Relaxed structures from a DFT study of Ti at the Σ7 (321)[-111] symmetric tilt grain boundary in fcc Cu

They can include metastable forms and reference structures, such as a clean host or a free molecule. Learned potentials proposed many of the starting structures, and made any amorphous part.

A slab (Cu199Ti), relaxed in r2SCAN with the first 32 atoms held:
200
Lattice="8.2576 -3.8621 0 8.2576 7.7243 0 0 0 36.37" pbc="T T F"
Cu 4.974 -0.899 16.291
Cu 11.168 -0.899 16.291
Cu 9.103 2.963 16.291
Cu 15.297 2.963 16.291
Cu 6.921 -2.365 17.173
Cu 4.856 1.497 17.173
Cu 11.05 1.497 17.173
Cu 8.985 5.359 17.173
Cu 0.884 0.216 17.443
Cu 7.078 0.216 17.443
Cu 5.014 4.078 17.443
Cu 11.207 4.078 17.443
Cu 2.869 -1.207 17.562
Cu 9.063 -1.207 17.562
Cu 6.998 2.655 17.562
Cu 13.192 2.655 17.562
Cu 5.237 -0.889 18.631
Cu 11.431 -0.889 18.631
Cu 9.366 2.973 18.631
Cu 15.559 2.973 18.631
Cu 3.312 0.571 19.028
Cu 9.506 0.571 19.028
Cu 7.441 4.433 19.028
Cu 13.635 4.433 19.028
Cu 9.502 -2.153 19.629
Cu 7.438 1.709 19.629
Cu 13.631 1.709 19.629
Cu 11.566 5.571 19.629
Cu 7.442 -0.772 19.793
Cu 5.377 3.09 19.793
Cu 11.571 3.09 19.793
Cu 9.506 6.952 19.793
Cu 9.112 -2.842 6.508
Cu 7.048 1.02 6.507
Cu 13.24 1.02 6.507
Cu 11.177 4.883 6.508
Cu 2.886 -0.374 6.901
Cu 9.079 -0.374 6.901
Cu 7.014 3.488 6.9
Cu 13.208 3.488 6.9
Cu 4.951 -1.746 7.31
Cu 2.886 2.117 7.31
Cu 9.079 2.116 7.31
Cu 7.015 5.978 7.31
Cu 7.003 -3.139 7.754
Cu 4.939 0.723 7.754
Cu 11.132 0.723 7.754
Cu 9.068 4.585 7.754
Cu 6.991 -0.69 8.221
Cu 4.926 3.172 8.222
Cu 11.119 3.171 8.221
Cu 9.055 7.034 8.221
Cu 9.061 -2.032 8.762
Cu 6.997 1.83 8.762
Cu 13.19 1.83 8.762
Cu 11.125 5.692 8.763
Cu 2.886 0.459 9.226
Cu 9.079 0.459 9.226
Cu 7.015 4.321 9.226
Cu 13.208 4.321 9.225
Cu 4.956 -0.92 9.695
Cu 11.149 -0.92 9.695
Cu 9.085 2.942 9.695
Cu 15.278 2.942 9.695
Cu 7.017 -2.303 10.171
Cu 4.952 1.559 10.171
Cu 11.146 1.559 10.172
Cu 9.081 5.421 10.172
Cu 0.828 0.165 10.643
Cu 7.021 0.166 10.642
Cu 4.957 4.028 10.642
Cu 11.15 4.028 10.642
Cu 2.896 -1.209 11.13
Cu 9.089 -1.21 11.13
Cu 7.024 2.653 11.129
Cu 13.218 2.653 11.13
Cu 2.896 1.278 11.597
Cu 9.089 1.278 11.597
Cu 7.025 5.14 11.597
Cu 13.218 5.139 11.597
Cu 4.959 -0.094 12.08
Cu 11.152 -0.094 12.08
Cu 9.088 3.768 12.08
Cu 15.281 3.768 12.08
Cu 7.031 -1.478 12.573
Cu 4.967 2.384 12.572
Cu 11.16 2.384 12.573
Cu 9.096 6.246 12.574
Cu 9.09 -2.877 13.034
Cu 7.026 0.985 13.033
Cu 13.219 0.985 13.033
Cu 11.154 4.847 13.033
Cu 2.896 -0.372 13.523
Cu 9.089 -0.372 13.523
Cu 7.025 3.489 13.523
Cu 13.218 3.49 13.524
Cu 4.97 -1.743 13.962
Cu 2.906 2.118 13.963
Cu 9.1 2.119 13.963
Cu 7.035 5.981 13.962
Cu 7.026 -3.118 14.481
Cu 4.962 0.744 14.481
Cu 11.155 0.744 14.481
Cu 9.091 4.606 14.481
Cu 7.052 -0.684 15.02
Cu 4.987 3.179 15.019
Cu 11.181 3.178 15.02
Cu 9.117 7.041 15.021
Cu 9.082 -2.076 15.37
Cu 7.017 1.786 15.37
Cu 13.21 1.786 15.37
Cu 11.146 5.648 15.37
Cu 2.908 0.519 15.898
Cu 9.101 0.519 15.898
Cu 7.035 4.38 15.896
Cu 13.23 4.381 15.898
Cu 7.446 -3.176 20.48
Cu 5.38 0.69 20.476
Cu 11.573 0.687 20.48
Cu 9.509 4.549 20.474
Cu 5.399 -1.771 20.979
Cu 3.332 2.091 20.981
Cu 9.526 2.088 20.98
Cu 7.461 5.948 20.982
Cu 3.294 -0.413 21.379
Cu 9.49 -0.41 21.387
Cu 7.426 3.451 21.39
Cu 13.621 3.45 21.389
Cu 1.248 0.929 21.918
Cu 7.441 0.927 21.918
Cu 5.377 4.788 21.923
Cu 11.571 4.788 21.916
Cu 11.582 2.344 22.341
Cu 9.515 6.203 22.345
Cu 7.452 -1.521 22.351
Cu 5.387 2.345 22.351
Cu 5.361 -0.138 22.861
Cu 11.561 -0.14 22.872
Cu 9.496 3.722 22.865
Cu 15.691 3.72 22.87
Cu 3.316 1.23 23.328
Cu 9.504 1.234 23.334
Cu 7.439 5.094 23.343
Cu 13.635 5.097 23.332
Cu 3.306 -1.247 23.788
Cu 9.499 -1.248 23.795
Cu 7.432 2.615 23.797
Cu 13.631 2.614 23.796
Cu 1.251 0.128 24.285
Cu 7.423 0.122 24.281
Cu 5.369 3.99 24.307
Cu 11.567 3.99 24.286
Cu 7.439 -2.349 24.765
Cu 5.371 1.513 24.763
Cu 11.564 1.521 24.767
Cu 9.502 5.375 24.759
Cu 5.369 -0.976 25.242
Cu 9.499 2.885 25.242
Cu 7.45 6.752 25.247
Cu 3.31 2.887 25.253
Cu 3.303 0.406 25.72
Cu 9.481 0.387 25.717
Cu 7.437 4.257 25.739
Cu 13.63 4.259 25.718
Cu 9.493 -2.076 26.198
Cu 7.419 1.776 26.189
Cu 13.64 1.794 26.201
Cu 11.558 5.672 26.178
Cu 7.42 -0.697 26.682
Cu 5.381 3.166 26.7
Cu 11.554 3.211 26.686
Cu 9.497 7.034 26.679
Cu 7.428 -3.18 27.146
Cu 5.353 0.681 27.146
Cu 9.49 4.568 27.139
Ti 11.54 0.717 27.291
Cu 5.339 -1.818 27.607
Cu 3.264 2.019 27.641
Cu 9.412 2.099 27.59
Cu 7.413 5.913 27.633
Cu 3.269 -0.487 28.141
Cu 13.59 3.395 28.135
Cu 9.426 -0.508 28.168
Cu 7.376 3.417 28.175
Cu 1.207 0.934 28.632
Cu 7.407 0.944 28.622
Cu 11.536 4.818 28.613
Cu 5.392 4.839 28.732
Cu 7.386 -1.55 29.072
Cu 5.349 2.327 29.07
Cu 9.503 6.214 29.075
Cu 11.617 2.399 29.211
Cu 5.356 -0.167 29.47
Cu 9.495 3.725 29.46
Cu 15.667 3.702 29.482
Cu 11.588 -0.174 29.61
Cu 9.575 1.246 29.804
Cu 3.325 1.186 29.879
Cu 7.524 5.114 29.925
Cu 13.619 5.079 29.88

A slab (Cu199Ti), relaxed in r2SCAN with the first 32 atoms held:
200
Lattice="8.2576 -3.8621 0 8.2576 7.7243 0 0 0 36.37" pbc="T T F"
Cu 4.974 -0.899 16.291
Cu 11.168 -0.899 16.291
Cu 9.103 2.963 16.291
Cu 15.297 2.963 16.291
Cu 6.921 -2.365 17.173
Cu 4.856 1.497 17.173
Cu 11.05 1.497 17.173
Cu 8.985 5.359 17.173
Cu 0.884 0.216 17.443
Cu 7.078 0.216 17.443
Cu 5.014 4.078 17.443
Cu 11.207 4.078 17.443
Cu 2.869 -1.207 17.562
Cu 9.063 -1.207 17.562
Cu 6.998 2.655 17.562
Cu 13.192 2.655 17.562
Cu 5.237 -0.889 18.631
Cu 11.431 -0.889 18.631
Cu 9.366 2.973 18.631
Cu 15.559 2.973 18.631
Cu 3.312 0.571 19.028
Cu 9.506 0.571 19.028
Cu 7.441 4.433 19.028
Cu 13.635 4.433 19.028
Cu 9.502 -2.153 19.629
Cu 7.438 1.709 19.629
Cu 13.631 1.709 19.629
Cu 11.566 5.571 19.629
Cu 7.442 -0.772 19.793
Cu 5.377 3.09 19.793
Cu 11.571 3.09 19.793
Cu 9.506 6.952 19.793
Cu 9.113 -2.842 6.508
Cu 7.049 1.02 6.508
Cu 13.241 1.02 6.508
Cu 11.177 4.882 6.509
Cu 2.886 -0.375 6.901
Cu 9.08 -0.375 6.9
Cu 7.015 3.487 6.9
Cu 13.208 3.487 6.901
Cu 4.951 -1.746 7.311
Cu 2.887 2.116 7.31
Cu 9.08 2.116 7.31
Cu 7.016 5.979 7.31
Cu 7.004 -3.139 7.754
Cu 4.939 0.723 7.755
Cu 11.133 0.723 7.755
Cu 9.068 4.585 7.754
Cu 6.991 -0.691 8.222
Cu 4.926 3.172 8.222
Cu 11.119 3.171 8.222
Cu 9.055 7.034 8.222
Cu 9.061 -2.032 8.762
Cu 6.997 1.83 8.762
Cu 13.19 1.83 8.763
Cu 11.125 5.692 8.763
Cu 2.886 0.459 9.226
Cu 9.079 0.459 9.226
Cu 7.015 4.321 9.225
Cu 13.208 4.321 9.226
Cu 4.956 -0.92 9.695
Cu 11.149 -0.92 9.695
Cu 9.085 2.942 9.696
Cu 15.278 2.943 9.695
Cu 7.017 -2.303 10.172
Cu 4.953 1.559 10.172
Cu 11.146 1.559 10.172
Cu 9.081 5.421 10.172
Cu 0.828 0.165 10.642
Cu 7.021 0.165 10.642
Cu 4.957 4.028 10.643
Cu 11.15 4.027 10.643
Cu 2.896 -1.209 11.13
Cu 9.089 -1.21 11.13
Cu 7.025 2.653 11.129
Cu 13.218 2.653 11.13
Cu 2.896 1.278 11.598
Cu 9.089 1.278 11.598
Cu 7.024 5.14 11.597
Cu 13.218 5.14 11.598
Cu 4.959 -0.095 12.08
Cu 11.152 -0.095 12.081
Cu 9.088 3.768 12.081
Cu 15.281 3.768 12.08
Cu 7.031 -1.479 12.573
Cu 4.967 2.383 12.573
Cu 11.16 2.383 12.573
Cu 9.096 6.246 12.573
Cu 9.09 -2.877 13.033
Cu 7.026 0.985 13.033
Cu 13.219 0.985 13.034
Cu 11.155 4.847 13.034
Cu 2.896 -0.373 13.523
Cu 9.089 -0.373 13.523
Cu 7.025 3.489 13.522
Cu 13.218 3.489 13.523
Cu 4.97 -1.743 13.963
Cu 2.906 2.119 13.963
Cu 9.099 2.119 13.963
Cu 7.034 5.981 13.963
Cu 7.026 -3.118 14.481
Cu 4.962 0.744 14.48
Cu 11.154 0.744 14.482
Cu 9.09 4.606 14.48
Cu 7.052 -0.683 15.02
Cu 4.988 3.178 15.02
Cu 11.18 3.178 15.02
Cu 9.116 7.041 15.02
Cu 9.081 -2.076 15.371
Cu 7.017 1.786 15.37
Cu 13.209 1.786 15.37
Cu 11.145 5.648 15.371
Cu 2.907 0.518 15.897
Cu 9.1 0.519 15.898
Cu 7.036 4.38 15.897
Cu 13.229 4.38 15.897
Cu 7.443 -3.174 20.475
Cu 5.381 0.689 20.478
Cu 11.574 0.686 20.476
Cu 9.508 4.548 20.473
Cu 5.398 -1.771 20.98
Cu 3.333 2.09 20.98
Cu 9.525 2.091 20.974
Cu 7.459 5.952 20.976
Cu 3.301 -0.409 21.388
Cu 9.492 -0.41 21.39
Cu 7.425 3.45 21.39
Cu 13.62 3.451 21.389
Cu 1.249 0.927 21.917
Cu 7.442 0.927 21.919
Cu 5.377 4.786 21.917
Cu 11.571 4.789 21.917
Cu 7.453 -1.52 22.346
Cu 11.579 2.34 22.342
Cu 9.514 6.197 22.335
Cu 5.386 2.341 22.353
Cu 5.371 -0.137 22.871
Cu 11.563 -0.139 22.869
Cu 9.495 3.72 22.864
Cu 15.69 3.724 22.863
Cu 3.315 1.237 23.339
Cu 9.506 1.237 23.329
Cu 7.44 5.098 23.332
Cu 13.633 5.097 23.335
Cu 3.3 -1.25 23.786
Cu 9.5 -1.248 23.795
Cu 7.434 2.611 23.801
Cu 13.627 2.615 23.789
Cu 1.248 0.114 24.273
Cu 7.44 0.127 24.294
Cu 5.375 3.988 24.293
Cu 11.563 3.985 24.286
Cu 7.434 -2.347 24.756
Cu 5.375 1.515 24.773
Cu 11.567 1.518 24.756
Cu 9.496 5.371 24.755
Cu 5.357 -0.977 25.242
Cu 9.496 2.887 25.246
Cu 7.437 6.757 25.239
Cu 3.305 2.893 25.253
Cu 3.307 0.392 25.723
Cu 9.498 0.407 25.737
Cu 7.432 4.26 25.727
Cu 13.619 4.266 25.723
Cu 9.5 -2.086 26.18
Cu 7.432 1.779 26.216
Cu 13.632 1.802 26.178
Cu 11.545 5.651 26.187
Cu 7.426 -0.701 26.68
Cu 5.375 3.175 26.681
Cu 11.551 3.174 26.677
Cu 9.49 7.03 26.668
Cu 7.411 -3.163 27.14
Cu 11.578 0.708 27.142
Cu 9.479 4.569 27.135
Cu 5.382 0.68 27.15
Cu 5.309 -1.797 27.618
Cu 3.32 2.046 27.6
Cu 9.46 2.087 27.637
Cu 7.399 5.931 27.61
Cu 13.574 3.417 28.141
Cu 3.248 -0.446 28.16
Cu 7.385 3.402 28.159
Ti 9.508 -0.465 28.255
Cu 1.161 0.888 28.612
Cu 5.355 4.834 28.594
Cu 11.514 4.828 28.605
Cu 7.388 0.959 28.684
Cu 7.346 -1.54 29.087
Cu 5.333 2.364 29.073
Cu 11.538 2.364 29.07
Cu 9.46 6.184 29.074
Cu 5.308 -0.13 29.485
Cu 9.466 3.746 29.469
Cu 15.629 3.712 29.486
Cu 11.609 -0.062 29.59
Cu 3.23 1.338 29.853
Cu 7.421 5.114 29.876
Cu 13.574 5.102 29.895
Cu 9.522 1.315 29.993

A slab (Cu199Ti, net moment 1.2 μB), relaxed in r2SCAN with the first 32 atoms held:
200
Lattice="8.2576 -3.8621 0 8.2576 7.7243 0 0 0 36.37" pbc="T T F"
Cu 4.974 -0.899 16.291
Cu 11.168 -0.899 16.291
Cu 9.103 2.963 16.291
Cu 15.297 2.963 16.291
Cu 6.921 -2.365 17.173
Cu 4.856 1.497 17.173
Cu 11.05 1.497 17.173
Cu 8.985 5.359 17.173
Cu 0.884 0.216 17.443
Cu 7.078 0.216 17.443
Cu 5.014 4.078 17.443
Cu 11.207 4.078 17.443
Cu 2.869 -1.207 17.562
Cu 9.063 -1.207 17.562
Cu 6.998 2.655 17.562
Cu 13.192 2.655 17.562
Cu 5.237 -0.889 18.631
Cu 11.431 -0.889 18.631
Cu 9.366 2.973 18.631
Cu 15.559 2.973 18.631
Cu 3.312 0.571 19.028
Cu 9.506 0.571 19.028
Cu 7.441 4.433 19.028
Cu 13.635 4.433 19.028
Cu 9.502 -2.153 19.629
Cu 7.438 1.709 19.629
Cu 13.631 1.709 19.629
Cu 11.566 5.571 19.629
Cu 7.442 -0.772 19.793
Cu 5.377 3.09 19.793
Cu 11.571 3.09 19.793
Cu 9.506 6.952 19.793
Cu 9.113 -2.842 6.507
Cu 7.048 1.021 6.508
Cu 13.241 1.021 6.508
Cu 11.177 4.883 6.508
Cu 2.886 -0.374 6.9
Cu 9.079 -0.375 6.9
Cu 7.015 3.488 6.901
Cu 13.208 3.488 6.9
Cu 4.951 -1.746 7.31
Cu 2.886 2.116 7.31
Cu 9.08 2.116 7.31
Cu 7.015 5.979 7.31
Cu 7.004 -3.139 7.754
Cu 4.939 0.723 7.754
Cu 11.132 0.723 7.755
Cu 9.068 4.585 7.754
Cu 6.991 -0.691 8.222
Cu 4.926 3.171 8.222
Cu 11.12 3.172 8.221
Cu 9.055 7.034 8.221
Cu 9.061 -2.032 8.762
Cu 6.997 1.83 8.763
Cu 13.19 1.83 8.762
Cu 11.125 5.692 8.762
Cu 2.886 0.459 9.226
Cu 9.079 0.459 9.226
Cu 7.015 4.322 9.226
Cu 13.208 4.322 9.225
Cu 4.956 -0.92 9.695
Cu 11.149 -0.92 9.695
Cu 9.085 2.942 9.695
Cu 15.278 2.942 9.695
Cu 7.017 -2.303 10.171
Cu 4.953 1.559 10.172
Cu 11.146 1.559 10.172
Cu 9.081 5.421 10.172
Cu 0.828 0.165 10.642
Cu 7.021 0.165 10.642
Cu 4.957 4.027 10.642
Cu 11.15 4.027 10.642
Cu 2.896 -1.209 11.13
Cu 9.089 -1.209 11.13
Cu 7.025 2.653 11.13
Cu 13.218 2.653 11.129
Cu 2.896 1.277 11.598
Cu 9.089 1.278 11.597
Cu 7.025 5.139 11.598
Cu 13.218 5.14 11.597
Cu 4.959 -0.094 12.081
Cu 11.152 -0.094 12.08
Cu 9.088 3.768 12.08
Cu 15.282 3.768 12.08
Cu 7.031 -1.479 12.573
Cu 4.967 2.384 12.573
Cu 11.16 2.384 12.573
Cu 9.096 6.246 12.573
Cu 9.09 -2.877 13.033
Cu 7.026 0.985 13.033
Cu 13.219 0.985 13.033
Cu 11.155 4.847 13.033
Cu 2.896 -0.373 13.524
Cu 9.089 -0.373 13.524
Cu 7.025 3.489 13.524
Cu 13.218 3.489 13.522
Cu 4.97 -1.743 13.963
Cu 2.905 2.119 13.963
Cu 9.099 2.119 13.963
Cu 7.035 5.981 13.963
Cu 7.026 -3.118 14.48
Cu 4.961 0.744 14.481
Cu 11.155 0.744 14.481
Cu 9.091 4.606 14.481
Cu 7.052 -0.684 15.02
Cu 4.988 3.179 15.02
Cu 11.181 3.179 15.02
Cu 9.116 7.041 15.021
Cu 9.08 -2.077 15.37
Cu 7.017 1.785 15.371
Cu 13.21 1.786 15.37
Cu 11.146 5.647 15.37
Cu 2.907 0.519 15.898
Cu 9.1 0.519 15.898
Cu 7.036 4.381 15.898
Cu 13.23 4.38 15.897
Cu 7.444 -3.174 20.477
Cu 5.38 0.686 20.478
Cu 11.573 0.687 20.478
Cu 9.509 4.549 20.476
Cu 5.398 -1.774 20.982
Cu 3.332 2.088 20.98
Cu 9.527 2.089 20.98
Cu 7.463 5.952 20.98
Cu 3.3 -0.412 21.391
Cu 9.491 -0.412 21.388
Cu 7.427 3.449 21.388
Cu 13.622 3.451 21.389
Cu 1.249 0.925 21.915
Cu 7.441 0.924 21.914
Cu 5.378 4.789 21.918
Cu 11.574 4.787 21.916
Cu 7.451 -1.522 22.349
Cu 5.386 2.34 22.347
Cu 11.582 2.34 22.349
Cu 9.519 6.202 22.346
Cu 5.369 -0.142 22.871
Cu 11.562 -0.142 22.866
Cu 9.5 3.722 22.863
Cu 15.693 3.722 22.868
Cu 3.312 1.233 23.337
Cu 9.505 1.232 23.331
Cu 7.441 5.094 23.331
Cu 13.637 5.096 23.341
Cu 3.308 -1.251 23.796
Cu 9.498 -1.253 23.792
Cu 7.435 2.609 23.79
Cu 13.63 2.615 23.795
Cu 1.247 0.123 24.287
Cu 7.438 0.122 24.29
Cu 5.373 3.984 24.29
Cu 11.57 3.987 24.291
Cu 7.437 -2.35 24.767
Cu 5.372 1.508 24.764
Cu 11.568 1.512 24.76
Cu 9.5 5.373 24.756
Cu 3.305 2.884 25.246
Cu 9.501 2.887 25.238
Cu 7.437 6.751 25.244
Cu 5.372 -0.978 25.254
Cu 3.303 0.391 25.728
Cu 9.497 0.397 25.712
Cu 7.434 4.259 25.717
Cu 13.63 4.262 25.735
Cu 9.488 -2.081 26.191
Cu 7.427 1.788 26.187
Cu 13.632 1.791 26.189
Cu 11.56 5.645 26.192
Cu 7.427 -0.692 26.709
Cu 5.369 3.165 26.679
Cu 11.565 3.169 26.678
Cu 9.492 7.018 26.669
Cu 5.361 0.684 27.15
Cu 11.578 0.698 27.126
Cu 9.489 4.55 27.137
Cu 7.43 -3.16 27.17
Cu 5.362 -1.811 27.641
Cu 3.288 2.048 27.606
Cu 9.473 2.062 27.595
Cu 7.404 5.924 27.611
Cu 3.275 -0.479 28.144
Cu 9.506 -0.447 28.095
Cu 7.394 3.432 28.126
Cu 13.591 3.402 28.156
Cu 1.241 0.913 28.6
Cu 7.393 1.009 28.612
Cu 5.341 4.817 28.62
Cu 11.529 4.809 28.603
Cu 11.539 2.337 29.062
Cu 5.35 2.354 29.079
Cu 9.478 6.191 29.071
Ti 7.507 -1.467 29.293
Cu 5.306 -0.118 29.491
Cu 11.544 -0.145 29.462
Cu 9.481 3.7 29.464
Cu 15.665 3.666 29.506
Cu 9.486 1.204 29.848
Cu 3.28 1.266 29.875
Cu 7.449 5.073 29.884
Cu 13.609 5.075 29.923
